Relaxed structures from a DFT study of CH2CHCHCCH2 adsorbed on Si-terminated PtSi(011) (axes b < a < c)

They can include metastable forms and reference structures, such as a clean host or a free molecule. Learned potentials proposed many of the starting structures, and made any amorphous part.

A slab (C5H6Pt48Si48), relaxed in rev-vdW-DF2 with the first 48 atoms held:
107
Lattice="13.2958 0 0 -5.9615 11.8844 0 0 0 25" pbc="T T F"
Si 6.135 1.099 6
Si 12.101 1.52 6
Si 1.321 4.07 6
Si 7.286 4.491 6
Si -3.494 7.041 6
Si 2.472 7.462 6
Si 4.988 10.012 6
Si -2.342 10.433 6
Pt 3.877 0.831 6.859
Pt 8.06 2.352 6.859
Pt -0.938 3.802 6.859
Pt 3.245 5.323 6.859
Pt 7.544 6.773 6.859
Pt -1.569 8.294 6.859
Pt 2.729 9.744 6.859
Pt 6.912 11.265 6.859
Pt 10.164 0.376 7.21
Pt 1.167 1.826 7.21
Pt 5.35 3.347 7.21
Pt 9.648 4.797 7.21
Pt 0.535 6.318 7.21
Pt 4.834 7.768 7.21
Pt -4.279 9.289 7.21
Pt 0.019 10.739 7.21
Si 7.906 0.108 8.069
Si 10.422 2.658 8.069
Si 3.091 3.079 8.069
Si 5.607 5.629 8.069
Si -1.723 6.051 8.069
Si 0.793 8.601 8.069
Si 6.758 9.022 8.069
Si -4.021 11.572 8.069
Si 4.608 0.151 9.099
Si 7.124 2.701 9.099
Si -0.206 3.122 9.099
Si 2.31 5.672 9.099
Si 8.275 6.093 9.099
Si -2.505 8.643 9.099
Si 3.461 9.065 9.099
Si 5.977 11.615 9.099
Pt 0.567 0.984 9.958
Pt 4.866 2.433 9.958
Pt 9.049 3.955 9.958
Pt 0.051 5.405 9.958
Pt 4.234 6.926 9.958
Pt 8.533 8.376 9.958
Pt -0.58 9.897 9.958
Pt 3.719 11.347 9.958
Pt 6.952 0.473 10.265
Pt 11.173 1.968 10.267
Pt 2.136 3.442 10.264
Pt 6.362 4.93 10.263
Pt -2.674 6.412 10.26
Pt 1.546 7.909 10.261
Pt 5.793 9.398 10.254
Pt -3.266 10.879 10.27
Si 2.844 1.3 11.124
Si 8.942 1.637 11.122
Si -1.971 4.27 11.118
Si 4.124 4.606 11.111
Si 6.525 7.245 11.054
Si -0.686 7.58 11.124
Si 1.694 10.212 11.122
Si 7.794 10.564 11.11
Si -0.432 1.228 12.288
Si 5.518 1.64 12.295
Si 8.037 4.175 12.277
Si 0.71 4.621 12.288
Si 3.221 7.164 12.303
Si 9.209 7.585 12.288
Si -1.588 10.135 12.292
Si 4.388 10.552 12.282
Pt 10.534 0.974 13.04
Pt 1.539 2.442 13.044
Pt 10.011 5.395 13.042
Pt 5.223 8.345 12.992
Pt 0.395 11.342 13.043
Pt 5.701 3.944 13.084
Pt 7.245 6.362 13.128
Pt 0.906 6.924 13.059
Pt -3.923 9.877 13.071
Pt 3.558 0.411 13.205
Pt 7.827 1.902 13.202
Pt -1.247 3.395 13.197
Pt 3.031 4.877 13.205
Pt -1.792 7.841 13.209
Pt 2.433 9.341 13.203
Pt 6.693 10.822 13.197
Si 3.805 2.702 14.147
Si 5.002 6.125 14.124
Si 7.448 8.657 14.111
Si 1.278 0.175 14.165
Si 9.771 3.135 14.167
Si -1.016 5.68 14.167
Si 0.15 9.09 14.168
Si 2.67 11.633 14.165
C 4.956 6.407 15.996
C 7.429 8.337 16.008
H 7.711 7.285 16.168
C 4.976 7.817 16.444
H 4.899 4.331 16.477
C 6.041 8.647 16.458
H 8.177 8.986 16.487
C 4.934 5.363 16.839
H 4.008 8.229 16.752
H 5.861 9.682 16.766
H 4.963 5.504 17.924

A slab (C5H6Pt48Si48), relaxed in rev-vdW-DF2 with the first 48 atoms held:
107
Lattice="13.2958 0 0 -5.9615 11.8844 0 0 0 25" pbc="T T F"
Si 6.135 1.099 6
Si 12.101 1.52 6
Si 1.321 4.07 6
Si 7.286 4.491 6
Si -3.494 7.041 6
Si 2.472 7.462 6
Si 4.988 10.012 6
Si -2.342 10.433 6
Pt 3.877 0.831 6.859
Pt 8.06 2.352 6.859
Pt -0.938 3.802 6.859
Pt 3.245 5.323 6.859
Pt 7.544 6.773 6.859
Pt -1.569 8.294 6.859
Pt 2.729 9.744 6.859
Pt 6.912 11.265 6.859
Pt 10.164 0.376 7.21
Pt 1.167 1.826 7.21
Pt 5.35 3.347 7.21
Pt 9.648 4.797 7.21
Pt 0.535 6.318 7.21
Pt 4.834 7.768 7.21
Pt -4.279 9.289 7.21
Pt 0.019 10.739 7.21
Si 7.906 0.108 8.069
Si 10.422 2.658 8.069
Si 3.091 3.079 8.069
Si 5.607 5.629 8.069
Si -1.723 6.051 8.069
Si 0.793 8.601 8.069
Si 6.758 9.022 8.069
Si -4.021 11.572 8.069
Si 4.608 0.151 9.099
Si 7.124 2.701 9.099
Si -0.206 3.122 9.099
Si 2.31 5.672 9.099
Si 8.275 6.093 9.099
Si -2.505 8.643 9.099
Si 3.461 9.065 9.099
Si 5.977 11.615 9.099
Pt 0.567 0.984 9.958
Pt 4.866 2.433 9.958
Pt 9.049 3.955 9.958
Pt 0.051 5.405 9.958
Pt 4.234 6.926 9.958
Pt 8.533 8.376 9.958
Pt -0.58 9.897 9.958
Pt 3.719 11.347 9.958
Pt 6.952 0.47 10.265
Pt 11.172 1.972 10.258
Pt 2.134 3.443 10.271
Pt 6.361 4.939 10.265
Pt -2.678 6.413 10.261
Pt 1.547 7.912 10.267
Pt 5.793 9.381 10.256
Pt -3.254 10.876 10.262
Si 2.854 1.304 11.113
Si 8.942 1.638 11.117
Si -1.97 4.271 11.125
Si 4.129 4.612 11.123
Si 6.509 7.238 11.108
Si -0.686 7.579 11.125
Si 1.696 10.212 11.124
Si 7.787 10.568 11.051
Si -0.435 1.234 12.293
Si 5.54 1.652 12.282
Si 8.06 4.187 12.286
Si 0.72 4.611 12.293
Si 3.234 7.156 12.297
Si 9.209 7.574 12.295
Si -1.591 10.142 12.281
Si 4.369 10.543 12.279
Pt 10.539 0.976 13.032
Pt 5.737 3.957 13.042
Pt 0.904 6.927 13.042
Pt -3.935 9.892 13.027
Pt 0.39 11.341 13.04
Pt 1.541 2.407 13.076
Pt 10.029 5.399 13.061
Pt 5.221 8.349 13.067
Pt 6.685 10.816 13.118
Pt 3.591 0.439 13.201
Pt 7.836 1.894 13.198
Pt -1.236 3.399 13.209
Pt 3.016 4.856 13.205
Pt 7.249 6.37 13.197
Pt -1.796 7.856 13.209
Pt 2.433 9.336 13.207
Si 1.324 0.139 14.114
Si 7.481 8.678 14.111
Si 3.835 2.715 14.156
Si 9.781 3.119 14.171
Si -0.994 5.696 14.167
Si 4.958 6.105 14.154
Si 0.15 9.095 14.165
Si 2.668 11.628 14.17
C 0.963 0.052 15.965
C 7.65 8.862 16.016
H 8.706 9.089 16.231
C 7.002 11.31 16.317
C 6.726 9.986 16.354
H 12.142 0.12 16.533
H 7.367 7.926 16.517
H 2.785 0.972 16.579
H 5.694 9.7 16.582
C 1.841 0.503 16.874
H 1.651 0.41 17.947

A slab (C5H6Pt48Si48), relaxed in rev-vdW-DF2 with the first 48 atoms held:
107
Lattice="13.2958 0 0 -5.9615 11.8844 0 0 0 25" pbc="T T F"
Si 6.135 1.099 6
Si 12.101 1.52 6
Si 1.321 4.07 6
Si 7.286 4.491 6
Si -3.494 7.041 6
Si 2.472 7.462 6
Si 4.988 10.012 6
Si -2.342 10.433 6
Pt 3.877 0.831 6.859
Pt 8.06 2.352 6.859
Pt -0.938 3.802 6.859
Pt 3.245 5.323 6.859
Pt 7.544 6.773 6.859
Pt -1.569 8.294 6.859
Pt 2.729 9.744 6.859
Pt 6.912 11.265 6.859
Pt 10.164 0.376 7.21
Pt 1.167 1.826 7.21
Pt 5.35 3.347 7.21
Pt 9.648 4.797 7.21
Pt 0.535 6.318 7.21
Pt 4.834 7.768 7.21
Pt -4.279 9.289 7.21
Pt 0.019 10.739 7.21
Si 7.906 0.108 8.069
Si 10.422 2.658 8.069
Si 3.091 3.079 8.069
Si 5.607 5.629 8.069
Si -1.723 6.051 8.069
Si 0.793 8.601 8.069
Si 6.758 9.022 8.069
Si -4.021 11.572 8.069
Si 4.608 0.151 9.099
Si 7.124 2.701 9.099
Si -0.206 3.122 9.099
Si 2.31 5.672 9.099
Si 8.275 6.093 9.099
Si -2.505 8.643 9.099
Si 3.461 9.065 9.099
Si 5.977 11.615 9.099
Pt 0.567 0.984 9.958
Pt 4.866 2.433 9.958
Pt 9.049 3.955 9.958
Pt 0.051 5.405 9.958
Pt 4.234 6.926 9.958
Pt 8.533 8.376 9.958
Pt -0.58 9.897 9.958
Pt 3.719 11.347 9.958
Pt 6.952 0.47 10.265
Pt 11.171 1.972 10.258
Pt 2.134 3.443 10.271
Pt 6.361 4.939 10.265
Pt -2.678 6.413 10.261
Pt 1.547 7.912 10.267
Pt 5.793 9.381 10.256
Pt -3.254 10.876 10.263
Si 2.854 1.304 11.114
Si 8.942 1.638 11.117
Si -1.971 4.271 11.124
Si 4.128 4.613 11.123
Si 6.509 7.238 11.108
Si -0.686 7.579 11.124
Si 1.695 10.212 11.124
Si 7.788 10.568 11.05
Si -0.436 1.234 12.292
Si 5.539 1.652 12.283
Si 8.059 4.188 12.286
Si 0.719 4.612 12.293
Si 3.233 7.156 12.297
Si 9.208 7.574 12.296
Si -1.592 10.142 12.282
Si 4.367 10.543 12.279
Pt 10.538 0.976 13.032
Pt 5.736 3.957 13.042
Pt 0.904 6.927 13.042
Pt -3.936 9.894 13.028
Pt 0.388 11.341 13.041
Pt 1.54 2.408 13.074
Pt 10.028 5.399 13.06
Pt 5.22 8.349 13.067
Pt 6.683 10.815 13.116
Pt 3.589 0.439 13.203
Pt 7.835 1.894 13.198
Pt -1.237 3.399 13.208
Pt 3.015 4.856 13.204
Pt 7.248 6.371 13.198
Pt -1.796 7.856 13.209
Pt 2.432 9.336 13.207
Si 1.319 0.14 14.114
Si 7.48 8.678 14.111
Si 3.834 2.716 14.156
Si 9.78 3.12 14.17
Si -0.995 5.696 14.166
Si 4.957 6.105 14.155
Si 0.149 9.095 14.166
Si 2.667 11.628 14.17
C 0.942 0.067 15.962
C 7.654 8.87 16.014
H 8.708 9.108 16.224
C 6.986 11.312 16.314
C 6.721 9.986 16.352
H 12.122 0.115 16.531
H 7.383 7.933 16.521
H 2.74 1.03 16.579
H 5.692 9.692 16.581
C 1.803 0.549 16.872
H 1.602 0.472 17.945

A slab (C5H6Pt48Si48), relaxed in rev-vdW-DF2 with the first 48 atoms held:
107
Lattice="13.2958 0 0 -5.9615 11.8844 0 0 0 25" pbc="T T F"
Si 6.135 1.099 6
Si 12.101 1.52 6
Si 1.321 4.07 6
Si 7.286 4.491 6
Si -3.494 7.041 6
Si 2.472 7.462 6
Si 4.988 10.012 6
Si -2.342 10.433 6
Pt 3.877 0.831 6.859
Pt 8.06 2.352 6.859
Pt -0.938 3.802 6.859
Pt 3.245 5.323 6.859
Pt 7.544 6.773 6.859
Pt -1.569 8.294 6.859
Pt 2.729 9.744 6.859
Pt 6.912 11.265 6.859
Pt 10.164 0.376 7.21
Pt 1.167 1.826 7.21
Pt 5.35 3.347 7.21
Pt 9.648 4.797 7.21
Pt 0.535 6.318 7.21
Pt 4.834 7.768 7.21
Pt -4.279 9.289 7.21
Pt 0.019 10.739 7.21
Si 7.906 0.108 8.069
Si 10.422 2.658 8.069
Si 3.091 3.079 8.069
Si 5.607 5.629 8.069
Si -1.723 6.051 8.069
Si 0.793 8.601 8.069
Si 6.758 9.022 8.069
Si -4.021 11.572 8.069
Si 4.608 0.151 9.099
Si 7.124 2.701 9.099
Si -0.206 3.122 9.099
Si 2.31 5.672 9.099
Si 8.275 6.093 9.099
Si -2.505 8.643 9.099
Si 3.461 9.065 9.099
Si 5.977 11.615 9.099
Pt 0.567 0.984 9.958
Pt 4.866 2.433 9.958
Pt 9.049 3.955 9.958
Pt 0.051 5.405 9.958
Pt 4.234 6.926 9.958
Pt 8.533 8.376 9.958
Pt -0.58 9.897 9.958
Pt 3.719 11.347 9.958
Pt 2.138 3.452 10.204
Pt 6.95 0.46 10.254
Pt 11.175 1.968 10.268
Pt 6.386 4.941 10.268
Pt -2.682 6.418 10.262
Pt 1.537 7.911 10.263
Pt 5.795 9.374 10.298
Pt -3.282 10.873 10.275
Si 4.119 4.643 11.019
Si 2.897 1.281 11.062
Si 8.946 1.629 11.115
Si -1.996 4.278 11.129
Si -0.704 7.594 11.121
Si 1.705 10.204 11.124
Si 6.508 7.245 11.16
Si 7.788 10.535 11.171
Si 5.566 1.607 12.25
Si 0.623 4.612 12.245
Si -0.499 1.197 12.312
Si 8.046 4.215 12.281
Si 3.203 7.132 12.304
Si 9.145 7.652 12.322
Si -1.624 10.153 12.306
Si 4.403 10.508 12.314
Pt 1.517 2.373 12.787
Pt 5.715 3.919 12.96
Pt 2.931 4.809 13.031
Pt 0.858 6.922 13.022
Pt 0.405 11.318 13.028
Pt 10.506 0.957 13.068
Pt 9.973 5.445 13.053
Pt 3.623 0.469 13.207
Pt 7.844 1.904 13.19
Pt -1.295 3.392 13.211
Pt -1.839 7.874 13.2
Pt 5.14 8.287 13.178
Pt 2.425 9.318 13.214
Pt -3.947 9.954 13.186
Pt 7.21 6.395 13.271
Pt 6.673 10.823 13.28
Si 3.873 2.765 14.097
Si -1.048 5.698 14.147
Si 1.352 0.355 14.167
Si 9.744 3.162 14.191
Si 4.898 5.887 14.165
Si 7.462 8.665 14.196
Si 0.133 9.07 14.163
Si 2.652 11.614 14.165
C 3.203 3.935 15.379
C 4.034 5.183 15.782
C 1.462 1.105 15.993
C 1.949 3.682 16.062
H 2.524 0.855 16.178
C 1.193 2.547 16.244
H 3.355 5.95 16.194
H 1.494 4.587 16.491
H 4.782 4.952 16.562
H 0.844 0.484 16.659
H 0.224 2.736 16.72

A slab (C5H6Pt48Si48), relaxed in rev-vdW-DF2 with the first 48 atoms held:
107
Lattice="13.2958 0 0 -5.9615 11.8844 0 0 0 25" pbc="T T F"
Si 6.135 1.099 6
Si 12.101 1.52 6
Si 1.321 4.07 6
Si 7.286 4.491 6
Si -3.494 7.041 6
Si 2.472 7.462 6
Si 4.988 10.012 6
Si -2.342 10.433 6
Pt 3.877 0.831 6.859
Pt 8.06 2.352 6.859
Pt -0.938 3.802 6.859
Pt 3.245 5.323 6.859
Pt 7.544 6.773 6.859
Pt -1.569 8.294 6.859
Pt 2.729 9.744 6.859
Pt 6.912 11.265 6.859
Pt 10.164 0.376 7.21
Pt 1.167 1.826 7.21
Pt 5.35 3.347 7.21
Pt 9.648 4.797 7.21
Pt 0.535 6.318 7.21
Pt 4.834 7.768 7.21
Pt -4.279 9.289 7.21
Pt 0.019 10.739 7.21
Si 7.906 0.108 8.069
Si 10.422 2.658 8.069
Si 3.091 3.079 8.069
Si 5.607 5.629 8.069
Si -1.723 6.051 8.069
Si 0.793 8.601 8.069
Si 6.758 9.022 8.069
Si -4.021 11.572 8.069
Si 4.608 0.151 9.099
Si 7.124 2.701 9.099
Si -0.206 3.122 9.099
Si 2.31 5.672 9.099
Si 8.275 6.093 9.099
Si -2.505 8.643 9.099
Si 3.461 9.065 9.099
Si 5.977 11.615 9.099
Pt 0.567 0.984 9.958
Pt 4.866 2.433 9.958
Pt 9.049 3.955 9.958
Pt 0.051 5.405 9.958
Pt 4.234 6.926 9.958
Pt 8.533 8.376 9.958
Pt -0.58 9.897 9.958
Pt 3.719 11.347 9.958
Pt 6.955 0.47 10.258
Pt 11.174 1.967 10.261
Pt 2.125 3.454 10.254
Pt 6.363 4.937 10.272
Pt -2.677 6.415 10.265
Pt 1.544 7.91 10.267
Pt 5.804 9.385 10.266
Pt -3.266 10.87 10.258
Si 2.858 1.3 11.056
Si 8.942 1.639 11.124
Si -1.974 4.27 11.123
Si 4.126 4.622 11.109
Si 6.51 7.243 11.126
Si -0.688 7.58 11.122
Si 1.695 10.212 11.117
Si 7.793 10.549 11.107
Si -0.45 1.222 12.301
Si 5.542 1.645 12.287
Si 8.04 4.195 12.293
Si 0.718 4.611 12.28
Si 3.234 7.173 12.287
Si 9.184 7.583 12.296
Si -1.593 10.12 12.279
Si 4.373 10.564 12.288
Pt 1.55 2.404 12.994
Pt 10.024 5.401 13.043
Pt 0.904 6.918 13.04
Pt 5.205 8.385 13.047
Pt 0.382 11.34 13.038
Pt 3.575 0.424 13.133
Pt 10.533 0.982 13.06
Pt 5.706 3.936 13.075
Pt -3.928 9.89 13.076
Pt 7.835 1.9 13.21
Pt -1.235 3.4 13.205
Pt 3.022 4.883 13.194
Pt 7.227 6.357 13.208
Pt -1.803 7.845 13.201
Pt 2.418 9.338 13.198
Pt 6.692 10.819 13.197
Si 1.321 0.182 14.121
Si 3.778 2.72 14.101
Si 9.777 3.15 14.169
Si -0.998 5.693 14.166
Si 4.944 6.119 14.162
Si 7.475 8.654 14.154
Si 0.141 9.079 14.167
Si 2.648 11.623 14.169
C 1.329 0.366 16.038
C 3.721 2.368 15.956
H 5.744 1.753 16.197
H -3.699 11.735 16.32
C 1.317 1.788 16.483
C 2.365 2.639 16.482
H -5.477 11.683 16.453
C 4.769 1.92 16.663
H 0.349 2.186 16.801
H 2.178 3.675 16.789
H 4.685 1.705 17.733
